Relaxed surfaces of Mn3Pd5 (Cmmm)

Miller indices refer to the conventional cell with roughly a = 7.2 Å, b = 8.2 Å, c = 4.1 Å. A slab's termination, or an adsorbate's site, needn't be the most stable one. Unless it was free, the lattice is the bulk crystal's, which may come from another functional.

A (110) slab (12 Mn and 20 Pd atoms, net moment 17.6 μB), relaxed in r2SCAN:
32
Lattice="5.4525 0 0 0 8.0019 0 0 0 25.1604" pbc="T T F"
Pd 2.155 0 7.26
Mn 4.942 0 7.301
Pd 3.878 2.025 8.454
Pd 3.878 5.977 8.454
Mn 1.159 2.05 8.629
Mn 1.159 5.951 8.629
Pd 2.504 4.001 9.8
Pd 5.232 4.001 9.839
Pd 2.558 0 9.873
Pd 5.289 0 9.884
Mn 3.897 2.005 11.13
Mn 3.897 5.997 11.13
Pd 1.179 1.997 11.328
Pd 1.179 6.005 11.328
Mn 5.449 4.001 12.55
Mn 0.004 0 12.61
Pd 2.728 0 12.596
Pd 2.724 4.001 12.564
Pd 4.273 2.004 13.833
Pd 4.273 5.998 13.833
Mn 1.555 1.996 14.031
Mn 1.555 6.006 14.031
Pd 0.221 0 15.321
Pd 0.163 4.001 15.277
Pd 2.895 4.001 15.288
Pd 2.949 0 15.36
Mn 4.294 1.95 16.531
Mn 4.294 6.051 16.531
Pd 1.574 1.976 16.707
Pd 1.574 6.026 16.707
Mn 0.51 4.001 17.859
Pd 3.298 4.001 17.9
